Relaxed surfaces of PbNa3Nb4O12 (Im-3)

Miller indices refer to the conventional cell with roughly a = 7.9 Å. A slab's termination, or an adsorbate's site, needn't be the most stable one. Unless it was free, the lattice is the bulk crystal's, which may come from another functional.

A (100) slab (9 Na, 12 Nb, 36 O and 3 Pb atoms), relaxed in r2SCAN with the first 20 atoms held:
60
Lattice="7.8688 0 0 0 7.8688 0 0 0 24.9251" pbc="T T F"
O 1.746 3.934 11.344
O 6.123 3.934 11.344
O 0 1.698 11.392
O 0 6.171 11.392
Nb 1.967 1.967 11.613
Nb 5.902 1.967 11.613
Nb 1.967 5.902 11.613
Nb 5.902 5.902 11.613
O 3.934 2.236 11.835
O 3.934 5.633 11.835
O 2.189 0 11.883
O 5.68 0 11.883
Pb 0 0 13.581
Na 3.934 0 13.581
O 1.698 2.189 13.581
O 6.171 2.189 13.581
Na 0 3.934 13.581
Na 3.934 3.934 13.581
O 1.698 5.68 13.581
O 6.171 5.68 13.581
O 1.976 0 7.31
O 5.893 0 7.31
O 3.934 2.043 7.354
O 3.934 5.825 7.354
O 0 1.942 7.718
Nb 1.991 1.913 7.722
Nb 5.878 1.913 7.722
O 0 5.926 7.718
Nb 1.991 5.956 7.722
Nb 5.878 5.956 7.722
O 1.942 3.934 7.792
O 5.927 3.934 7.792
Na 0 3.934 9.503
Na 0 0 9.602
O 2.219 1.701 9.563
O 5.649 1.701 9.563
Pb 3.934 3.934 9.608
O 2.219 6.167 9.563
O 5.649 6.167 9.563
Na 3.934 0 9.84
O 2.254 0 15.24
O 5.615 0 15.24
O 3.934 2.362 15.395
O 3.934 5.507 15.395
Nb 1.976 1.932 15.674
Nb 5.893 1.932 15.674
Nb 1.976 5.937 15.674
Nb 5.893 5.937 15.674
O 0 1.655 15.764
O 0 6.214 15.764
O 1.734 3.934 15.867
O 6.135 3.934 15.867
Pb 3.934 3.934 17.346
Na 0 3.934 17.35
Na 0 0 17.508
O 2.204 1.717 17.481
O 5.665 1.717 17.481
O 2.204 6.152 17.481
O 5.665 6.152 17.481
Na 3.934 0 17.607

A (611) slab (27 Na, 36 Nb, 108 O and 9 Pb atoms), relaxed in r2SCAN with the first 63 atoms held:
180
Lattice="11.1281 0 0 0 17.1496 0 0 0 25.9105" pbc="T T F"
O 1.201 2.041 10.842
O 9.581 1.591 11.239
O 6.765 1.94 11.273
Nb 2.782 3.159 11.333
Nb 8.346 3.159 11.333
Na 2.782 11.734 11.333
Na 8.346 11.734 11.333
O 10.781 11.701 11.325
O 5.911 11.767 11.34
O 9.927 4.379 11.392
O 7.112 4.727 11.426
O 4.363 4.277 11.824
O 1.548 4.604 11.95
O 8.312 14.104 11.891
Nb 0 5.867 11.971
Nb 5.564 5.867 11.971
O 9.581 7.13 11.992
Na 0 14.442 11.971
Pb 5.564 14.442 11.971
O 6.765 7.457 12.118
O 2.816 14.779 12.05
O 4.016 7.007 12.516
O 1.201 7.355 12.549
O 0.347 0.033 12.617
Na 2.782 0 12.609
Na 8.346 0 12.609
Nb 2.782 8.575 12.609
Nb 8.346 8.575 12.609
O 5.217 17.117 12.601
O 4.363 9.794 12.669
O 1.548 10.143 12.702
O 9.927 9.693 13.1
O 2.748 2.37 13.168
Pb 0 2.708 13.247
Na 5.564 2.708 13.247
O 7.112 10.019 13.226
Nb 0 11.283 13.247
Nb 5.564 11.283 13.247
O 8.38 3.045 13.327
O 4.016 12.546 13.269
O 1.201 12.873 13.395
O 9.581 12.422 13.792
O 6.765 12.771 13.826
Na 2.782 5.416 13.886
O 5.911 5.448 13.893
Na 8.346 5.416 13.886
O 10.781 5.383 13.878
Nb 2.782 13.99 13.886
Nb 8.346 13.99 13.886
O 9.927 15.21 13.945
O 7.112 15.559 13.979
O 8.312 7.786 14.444
O 4.363 15.108 14.377
O 9.581 0.812 14.545
Na 0 8.124 14.524
Pb 5.564 8.124 14.524
O 1.548 15.435 14.503
Nb 0 16.698 14.524
Nb 5.564 16.698 14.524
O 2.816 8.461 14.603
O 6.765 1.139 14.671
O 4.016 0.688 15.069
O 1.201 1.037 15.102
O 3.681 2.821 7.078
O 10 5.485 7.314
O 1.514 5.864 7.333
Na 2.822 13.068 7.296
O 0.496 12.714 7.448
O 4.375 5.487 7.531
O 1.036 3.093 7.588
O 5.201 12.875 7.554
Nb 2.446 4.15 7.668
Na 8.099 12.888 7.699
Nb 8.465 4.601 7.85
O 4.034 8.238 7.922
O 7.026 5.718 8.01
Pb 5.605 3.098 8.082
O 2.971 15.149 8.119
Pb 10.726 15.656 8.086
Nb 0.109 6.867 8.195
O 1.227 8.422 8.178
Na 5.429 15.432 8.168
Nb 5.324 6.871 8.261
O 8.472 15.684 8.257
Na 2.415 1.076 8.537
O 9.622 8.01 8.462
O 6.822 8.304 8.47
O 7.129 11.052 8.712
O 10.708 0.713 8.825
O 5.913 0.832 8.77
Na 8.309 0.857 8.821
Nb 8.27 9.521 8.836
O 9.858 10.731 8.807
Nb 2.814 9.425 8.901
Nb 0.036 12.342 9.125
O 8.586 3.305 9.204
O 4.271 10.646 9.192
Nb 5.463 12.267 9.225
O 1.561 10.862 9.337
O 9.622 13.487 9.328
Na 10.967 3.296 9.457
O 2.714 4.114 9.533
O 6.805 13.777 9.556
O 0.353 6.299 9.938
O 1.227 13.694 9.938
Nb 2.781 14.952 9.914
O 4.027 13.322 10.011
Nb 8.29 14.961 10.047
O 5.111 6.553 10.058
Na 8.187 6.555 10.199
O 4.438 16.081 10.225
O 1.595 16.517 10.154
Na 2.764 6.225 10.437
O 2.826 8.601 10.54
O 10.008 15.92 10.548
Nb 0.009 0.433 10.642
Nb 5.517 0.541 10.583
O 3.958 1.733 10.616
Pb 11.068 9.415 10.585
Na 5.633 9.241 10.726
O 8.279 9.356 10.695
O 7.165 16.37 10.674
Na 2.755 10.783 14.898
Nb 2.77 2.272 15.236
O 4.369 3.481 15.166
Na 8.418 10.62 15.19
O 0.336 10.89 15.242
Nb 8.288 2.221 15.316
O 1.556 3.85 15.281
O 5.132 10.927 15.255
Pb 11.064 13.481 15.551
O 9.929 3.409 15.701
Na 5.52 13.464 15.683
O 7.103 3.719 15.811
Nb 5.53 4.949 15.83
O 4.014 6.278 15.817
O 2.757 13.075 15.774
Nb 11.086 4.945 15.86
O 1.134 6.648 16.001
O 8.362 13.914 15.981
Na 8.357 16.409 16.163
O 9.576 6.154 16.331
O 6.703 6.468 16.319
Na 2.819 16.269 16.361
Nb 2.783 7.688 16.523
O 10.772 16.14 16.492
O 6.029 16.155 16.47
Nb 8.306 7.653 16.701
O 9.853 8.999 16.746
O 7.013 9.287 16.676
O 8.442 1.462 16.956
O 4.357 8.851 17.031
Nb 0.039 10.389 17.023
Nb 5.505 10.449 17.002
O 2.981 2.177 17.125
O 1.474 9.126 17.119
O 9.61 11.73 17.286
O 6.793 11.967 17.347
Na 10.811 1.664 17.378
Pb 5.232 2.065 17.436
Na 2.748 4.487 17.606
Na 8.228 4.726 17.596
Nb 2.776 12.93 17.628
O 5.171 4.426 17.652
O 0.374 4.684 17.728
Nb 8.306 13.106 17.664
O 1.221 11.835 17.787
O 4.244 14.343 17.809
O 4.071 11.568 17.888
O 1.666 14.59 18.113
O 2.702 6.783 18.202
Nb 5.676 15.493 18.194
Nb 11.122 15.49 18.247
Na 5.311 6.847 18.252
Pb 0.409 6.82 18.393
O 8.14 7.205 18.414
O 9.771 14.229 18.537
O 7.149 14.419 18.681
O 0.001 16.95 19.216
O 5.225 16.906 19.153

A (211) slab (12 Na, 16 Nb, 48 O and 4 Pb atoms), relaxed in r2SCAN with the first 33 atoms held:
80
Lattice="6.8146 0 0 0 11.1281 0 0 0 28.8948" pbc="T T F"
O 1.988 1.201 11.847
O 2.555 9.581 12.048
O 2.244 6.765 12.209
O 4.516 0.347 12.741
Nb 1.136 2.782 12.722
Na 4.543 2.782 12.722
O 4.571 5.217 12.702
Nb 1.136 8.346 12.722
Na 4.543 8.346 12.722
O 0.027 9.927 13.234
O 6.531 7.112 13.395
O 0.283 4.363 13.596
O 0.027 1.548 13.835
O 2.555 2.748 14.128
Pb 2.272 0 14.328
Nb 5.679 0 14.328
Na 2.272 5.564 14.328
Nb 5.679 5.564 14.328
O 1.988 8.38 14.528
O 4.516 9.581 14.821
O 4.26 6.765 15.06
O 4.826 4.016 15.26
O 4.516 1.201 15.422
Na 0 2.782 15.934
Nb 3.407 2.782 15.934
Na 0 8.346 15.934
Nb 3.407 8.346 15.934
O 0.027 10.781 15.915
O 6.787 5.911 15.953
O 2.299 4.363 16.446
O 1.988 1.548 16.608
O 2.555 9.927 16.808
O 2.299 7.112 17.047
O 2.022 0.099 6.898
Pb 4.204 11.08 7.509
O 0.088 9.01 8.223
O 4.158 8.981 8.282
Nb 0.929 10.709 8.276
O 6.648 3.482 8.499
O 6.581 0.832 8.977
Na 2.067 3.489 9.114
Na 2.206 8.027 9.338
O 4.023 1.261 9.586
Nb 5.583 2.631 9.628
Nb 5.463 8.515 9.586
O 2.103 10.474 9.648
O 2.127 5.804 9.676
O 4.382 4.074 10.069
O 4.589 7.011 10.352
O 4.962 9.905 10.665
O 0.259 8.166 10.835
Nb 3.366 5.481 11.053
Pb 0.141 5.712 11.085
Nb 3.35 11.123 11.172
Na 6.778 0.107 11.342
O 6.443 2.589 11.296
O 2.163 4.002 11.612
Pb 4.516 5.37 17.321
O 4.91 8.242 17.35
Nb 1.146 5.674 17.518
Nb 1.202 0.006 17.654
Na 4.431 0.114 17.67
O 4.271 2.848 17.728
O 6.731 4.022 17.92
O 6.424 1.108 18.371
O 0.43 9.44 18.569
O 0.164 6.648 18.849
O 2.326 0.363 19.024
Nb 5.74 8.351 19.014
Nb 6.009 2.795 19.13
O 2.416 5.115 19.114
Na 2.517 2.589 19.292
Na 2.543 9.383 19.831
O 4.759 9.559 19.865
O 4.693 6.85 20.133
O 0.484 2.979 20.347
O 4.643 3.71 20.345
Nb 3.646 5.347 20.506
Na 0.547 5.229 20.871
O 2.612 5.542 21.919

A (110) slab (6 Na, 8 Nb, 24 O and 2 Pb atoms), relaxed in r2SCAN with the first 16 atoms held:
40
Lattice="6.8146 0 0 -2.2715 6.4248 0 0 0 25.6013" pbc="T T F"
Nb 1.136 1.606 11.393
Na 4.543 1.606 11.393
O 1.988 3.413 11.359
Na 0 4.819 11.393
Nb 3.407 4.819 11.393
O -1.988 6.225 11.426
O -0.283 2.28 12.627
O 2.299 5.932 12.627
O 2.244 1.094 12.974
O 4.26 3.945 12.974
O -0.027 4.838 13.828
Pb 0 0 14.175
Nb 3.407 0 14.175
Nb -1.136 3.212 14.175
Na 2.272 3.212 14.175
O 4.571 1.587 14.522
O 2.225 0.588 7.524
O 4.73 4.131 7.524
Na -2.208 6.38 8.326
O 4.785 1.435 8.441
Pb 2.247 3.229 8.63
Nb 3.402 0.054 8.744
Nb 5.627 3.199 8.744
O 0.3 4.606 8.887
O 0.368 2.007 9.59
O 2.774 5.409 9.59
O 2.716 0.785 10.302
O 4.709 3.603 10.302
O 0.438 2.357 15.265
O 2.466 5.226 15.265
O 2.469 0.405 15.815
O 4.985 3.962 15.815
Nb 1.083 1.723 16.894
Nb 3.28 4.83 16.894
Na 4.602 1.565 17.041
O -2.219 6.387 16.989
O 2.671 2.93 17.105
Na -0.065 4.864 17.144
O -0.041 2.584 17.959
O 2.093 5.603 17.959

A (301) slab (15 Na, 20 Nb, 60 O and 5 Pb atoms), relaxed in r2SCAN with the first 36 atoms held:
100
Lattice="7.8688 0 0 3.9344 12.4416 0 0 0 27.3867" pbc="T T F"
O 7.869 5.162 11.438
O 5.68 6.928 11.509
O 10.057 6.928 11.509
O 2.236 0.412 11.695
O 5.633 0.412 11.695
O 3.934 9.034 12.262
Pb 3.934 2.488 12.387
Na 7.869 2.488 12.387
Nb 5.902 8.709 12.387
Nb 9.836 8.709 12.387
O 7.869 8.384 12.512
O 2.236 4.565 13.079
O 5.633 4.565 13.079
O 6.123 10.49 13.264
O 9.614 10.49 13.264
O 3.934 12.256 13.336
Nb 1.967 0 13.631
Nb 5.902 0 13.631
Na 3.934 6.221 13.631
Na 7.869 6.221 13.631
O 3.934 0.185 13.926
O 1.746 1.951 13.998
O 6.123 1.951 13.998
O 5.633 7.877 14.183
O 10.105 7.877 14.183
O 7.869 4.058 14.75
Nb 1.967 3.732 14.875
Nb 5.902 3.732 14.875
Pb 3.934 9.953 14.875
Na 7.869 9.953 14.875
O 3.934 3.407 15
O 5.633 12.03 15.567
O 10.105 12.03 15.567
O 2.189 5.514 15.752
O 5.68 5.514 15.752
O 7.869 7.28 15.824
Pb 7.869 0.626 7.309
Na 3.934 0.042 7.722
O 5.888 8.465 8.011
O 9.85 8.465 8.011
O 1.527 2.186 8.193
O 6.341 2.186 8.193
O 5.745 12.04 8.511
O 9.992 12.04 8.511
O 7.869 10.378 8.564
Na 7.869 3.833 8.687
Na 3.934 3.715 8.758
Nb 5.915 10.055 8.869
Nb 9.822 10.055 8.869
Na 3.934 7.438 9.013
O 3.934 10.097 9.082
O 6.227 5.389 9.236
O 9.511 5.389 9.236
Pb 7.869 7.152 9.287
O 3.934 1.391 9.615
Nb 1.908 1.338 9.841
Nb 5.96 1.338 9.841
O 7.869 0.928 10.16
O 6.198 9.707 10.675
O 9.539 9.707 10.675
O 1.828 2.997 10.777
O 6.041 2.997 10.777
O 3.934 4.795 10.813
Nb 1.966 5.068 11.071
Nb 5.903 5.068 11.071
Na 3.934 11.237 11.239
Na 7.869 11.196 11.457
Na 3.934 1 16.12
Na 7.869 1.024 16.14
Nb 5.873 7.537 16.088
Nb 9.864 7.537 16.088
O 3.934 7.654 16.412
O 6.128 9.398 16.433
O 9.609 9.398 16.433
O 1.723 2.932 16.749
O 6.146 2.932 16.749
Pb 7.869 5.08 17.072
Na 3.934 4.757 17.246
O 7.869 11.395 17.279
O 3.934 10.926 17.388
Nb 5.925 11.114 17.57
Nb 9.813 11.114 17.57
O 6.091 7.077 18.133
O 9.647 7.077 18.133
O 1.836 0.561 18.307
O 6.033 0.561 18.307
Nb 1.926 2.4 18.533
Nb 5.943 2.4 18.533
O 3.934 2.492 18.563
Na 7.869 8.837 18.678
Na 3.934 8.946 18.791
O 7.869 2.606 18.963
O 5.991 10.104 19.046
O 9.747 10.104 19.046
O 2.083 4.407 19.256
O 5.786 4.407 19.256
Nb 1.961 6.164 19.74
Nb 5.908 6.164 19.74
O 3.934 6.571 20.051
O 7.869 6.387 20.221

A (310) slab (30 Na, 40 Nb, 120 O and 10 Pb atoms), relaxed in r2SCAN with the first 70 atoms held:
200
Lattice="13.0489 0 0 4.7451 15.0052 0 0 0 27.587" pbc="T T F"
O 11.848 2.161 11.554
O 13.197 6.425 11.554
O 14.221 9.663 11.554
O 15.569 13.928 11.554
O 4.435 0.428 11.679
O 5.755 4.602 11.679
O 6.807 7.931 11.679
O 8.127 12.105 11.679
O 14.116 3.789 12.061
O 16.488 11.292 12.061
Nb 0.593 1.876 12.387
Na 7.118 1.876 12.387
Nb 1.779 5.627 12.387
Na 8.304 5.627 12.387
Nb 2.966 9.378 12.387
Na 9.49 9.378 12.387
Nb 4.152 13.13 12.387
Na 10.676 13.13 12.387
O 2.492 7.465 12.712
O 4.864 14.967 12.712
O 9.8 3.323 13.094
O 10.853 6.652 13.094
O 12.173 10.825 13.094
O 13.226 14.154 13.094
O 2.387 1.591 13.219
O 3.411 4.829 13.219
O 4.759 9.093 13.219
O 5.783 12.331 13.219
O 5.027 2.537 13.446
O 7.399 10.039 13.446
Nb 4.152 0.75 13.631
Pb 10.676 0.75 13.631
Nb 5.338 4.502 13.631
Na 11.863 4.502 13.631
Nb 6.524 8.253 13.631
Pb 13.049 8.253 13.631
Nb 7.711 12.004 13.631
Na 14.235 12.004 13.631
O 5.65 6.466 13.816
O 8.022 13.969 13.816
O 7.266 4.174 14.043
O 8.29 7.412 14.043
O 9.638 11.677 14.043
O 10.662 14.915 14.043
O 12.872 2.351 14.168
O 13.925 5.68 14.168
O 15.245 9.854 14.168
O 16.298 13.183 14.168
O 8.185 1.538 14.55
O 10.557 9.041 14.55
Na 2.373 3.376 14.875
Nb 8.897 3.376 14.875
Na 3.559 7.127 14.875
Nb 10.083 7.127 14.875
Na 4.745 10.879 14.875
Nb 11.27 10.879 14.875
Na 5.931 14.63 14.875
Nb 12.456 14.63 14.875
O 9.609 5.214 15.2
O 11.982 12.717 15.2
O 3.869 1.072 15.582
O 4.922 4.401 15.582
O 6.242 8.575 15.582
O 7.294 11.904 15.582
O 10.528 2.578 15.707
O 11.877 6.842 15.707
O 12.901 10.081 15.707
O 14.25 14.345 15.707
O 12.144 0.286 15.934
O 14.517 7.789 15.934
O 11.326 4.653 6.499
Na 5.305 2.438 7.6
Nb 11.826 3.157 7.632
O 14.548 5.769 7.574
O 13.375 2.044 7.653
Nb 12.669 5.581 7.695
Na 5.91 6.431 7.68
O 16.763 13.273 8.12
O 6.355 0.471 8.189
O 7.305 3.568 8.161
O 8.712 7.664 8.208
O 9.885 11.094 8.244
O 3.83 7.065 8.299
O 15.443 9.499 8.261
Pb 11.809 12.212 8.47
O 6.164 14.558 8.494
Na 8.424 1.479 8.571
O 4.791 4.532 8.702
Pb 9.419 5.503 8.675
Na 10.632 8.936 8.718
O 3.719 1.177 8.831
Nb 1.857 1.391 8.758
Nb 3.016 5.234 8.761
Nb 4.003 8.976 8.804
Nb 5.286 12.774 8.782
O 2.287 3.469 8.856
O 6.11 8.503 8.851
O 4.718 10.837 8.864
O 7.201 11.947 8.912
O 11.771 6.71 9.045
O 10.607 2.696 9.125
O 12.609 10.222 9.202
O 14.076 14.466 9.243
Na 15.263 11.693 9.262
Na 11.525 0.185 9.498
O 7.057 6.004 9.608
Na 13.903 8.278 9.555
O 9.436 13.528 9.568
Nb 7.675 7.984 9.722
Nb 8.867 11.656 9.699
Nb 5.498 0.268 9.75
Nb 6.655 4.088 9.789
O 5.905 2.281 10.222
O 8.396 9.72 10.239
Na 12.99 4.053 10.27
O 1.346 1.39 10.541
O 2.711 5.66 10.536
O 3.798 8.772 10.639
O 5.118 13.085 10.62
O 8.341 3.815 10.703
O 9.404 7.006 10.67
O 10.726 11.415 10.771
O 11.708 14.621 10.788
O 13.353 12.286 10.862
O 10.946 4.783 11.012
Nb 13.673 14.218 10.985
Nb 10.099 2.963 11.142
Nb 12.422 10.533 11.099
Pb 3.796 2.871 11.203
Nb 11.25 6.732 11.178
Pb 6.052 10.497 11.207
Na 7.203 14.224 11.225
O 9.22 1.251 11.31
Na 4.826 6.721 11.301
O 11.579 8.687 11.261
Na 5.795 2.301 15.982
Na 8.198 9.769 16.036
Nb 12.439 2.278 16.059
Pb 6.875 6.153 16.104
Pb 9.175 13.532 16.084
Nb 16.027 13.458 16.073
Nb 13.611 6.042 16.167
Nb 14.84 9.723 16.182
O 12.737 4.208 16.379
O 15.128 11.749 16.384
O 1.29 1.907 16.517
O 2.353 5.136 16.451
O 3.697 9.456 16.498
O 4.701 12.746 16.572
O 6.984 0.294 16.731
O 7.952 3.279 16.71
O 9.263 7.572 16.66
O 10.296 10.948 16.651
O 4.603 6.78 17.043
O 7.085 14.295 17.046
Na 9.398 1.156 17.166
Nb 4.022 4.933 17.427
Nb 2.811 1.224 17.463
Na 10.777 5.279 17.528
O 3.663 2.959 17.594
Nb 5.3 8.665 17.599
Na 12.88 11.826 17.571
Nb 6.428 12.369 17.615
O 6.017 10.484 17.684
O 11.947 2.057 18.136
O 13.463 6.275 18.073
O 14.47 9.668 18.081
O 15.614 14.017 18.134
O 5.865 4.444 18.295
O 6.833 7.788 18.31
O 8.267 12.245 18.44
O 10.879 13.19 18.439
Na 4.807 14.989 18.352
Nb 6.481 0.017 18.483
O 4.652 0.486 18.544
Nb 7.621 3.732 18.463
O 8.408 5.507 18.498
Nb 8.883 7.544 18.488
Nb 9.944 11.124 18.472
Na 2.419 7.469 18.592
Na 12.335 8.514 18.716
O 8.96 9.503 18.658
Pb 14.106 4.206 18.848
Pb 16.254 10.92 18.856
O 2.038 1.147 19.104
O 6.888 2.016 19.086
O 3.167 5.242 19.052
O 4.209 8.826 19.068
O 5.696 13.013 19.115
O 9.454 3.052 19.196
O 10.456 7.199 19.24
O 11.459 10.663 19.291
O 13.016 14.662 19.397
Na 4.729 2.692 19.564
Nb 11.114 2.422 19.748
Na 7.71 14.117 19.725
Nb 14.787 14.183 19.781
O 12.117 3.676 20.498
O 14.927 12.6 20.541
O 10.963 0.681 20.61
